Relaxed structures: CdS/CdS0.6875Se0.3125 on InP(001)

Each layer is strained to the substrate's lattice, and an alloy is one quasirandom cell.

A superlattice of the two layers (Cd48S42Se6), relaxed in r2SCAN:
96
Lattice="8.3226 0 0 0 8.3226 0 0 0 35.5619" pbc="T T T"
Cd 0.009 4.163 0.736
Cd 4.152 4.168 0.726
Cd 0.001 8.32 0.712
Cd 4.161 8.314 0.7
S 2.084 4.163 2.198
S 6.239 4.163 2.177
S 2.084 8.32 2.172
S 6.239 8.32 2.167
Cd 2.082 2.073 3.643
Cd 6.24 2.077 3.636
Cd 2.081 6.248 3.648
Cd 6.241 6.244 3.64
S 4.163 2.079 5.103
S 8.32 2.078 5.1
S 4.163 6.243 5.106
S 8.32 6.243 5.104
Cd -0.001 0.001 6.567
Cd 4.162 0 6.569
Cd -0.001 4.16 6.565
Cd 4.161 4.16 6.567
S 2.08 0.001 8.028
S 6.242 0 8.028
S 2.08 4.161 8.028
S 6.242 4.161 8.028
Cd 2.08 2.08 9.493
Cd 6.242 2.08 9.491
Cd 2.08 6.242 9.491
Cd 6.243 6.243 9.489
S 4.162 2.078 10.953
S 8.321 2.078 10.953
S 4.162 6.245 10.95
S 8.321 6.245 10.952
Cd 8.322 0 12.422
Cd 4.166 4.163 12.41
Cd 8.317 4.162 12.411
Cd 4.162 8.321 12.421
S 2.081 4.164 13.86
S 6.242 4.164 13.88
S 2.081 8.321 13.885
S 6.242 8.32 13.889
Cd 2.093 2.094 15.329
Cd 6.23 2.084 15.345
Cd 2.079 6.23 15.342
Cd 6.244 6.239 15.359
S 0.008 2.102 16.794
S 4.154 2.1 16.813
S 0.008 6.222 16.813
S 4.153 6.222 16.809
Cd 0.052 0.008 18.227
Cd 4.108 8.319 18.242
Cd 0.001 4.154 18.298
Cd 4.162 4.164 18.309
S 2.08 4.164 19.772
S 6.243 4.164 19.775
S 2.078 8.319 19.755
Se 6.244 8.319 19.771
Cd 2.083 2.072 21.228
Cd 2.085 6.25 21.236
Cd 6.238 2.135 21.305
Cd 6.236 6.187 21.314
S 0.023 2.073 22.723
S 4.136 2.072 22.731
S 0.024 6.251 22.732
S 4.136 6.25 22.751
Cd 0.002 0.003 24.212
Cd 4.159 0.01 24.233
Cd 0.06 4.161 24.168
Cd 4.098 4.152 24.189
S 2.071 0.017 25.7
S 6.251 0.019 25.694
S 2.07 4.145 25.707
Se 6.249 4.145 25.705
Cd 2.078 6.241 27.139
Cd 2.025 2.082 27.199
Cd 6.244 6.306 27.21
Cd 6.302 2.02 27.272
S 0.026 2.087 28.777
Se 4.14 2.087 28.774
Se 0.024 6.238 28.782
Se 4.137 6.235 28.779
Cd 0.069 0.06 30.304
Cd 0.002 4.104 30.34
Cd 4.093 0.002 30.366
Cd 4.162 4.158 30.404
S 2.064 4.151 31.846
S 6.26 4.15 31.841
S 2.062 0.01 31.878
Se 6.26 0.009 31.851
Cd 2.078 2.091 33.34
Cd 2.069 6.231 33.317
Cd 6.243 2.139 33.394
Cd 6.254 6.181 33.372
S 0.014 2.092 34.83
S 4.147 2.092 34.822
S 0.015 6.229 34.822
S 4.148 6.228 34.796
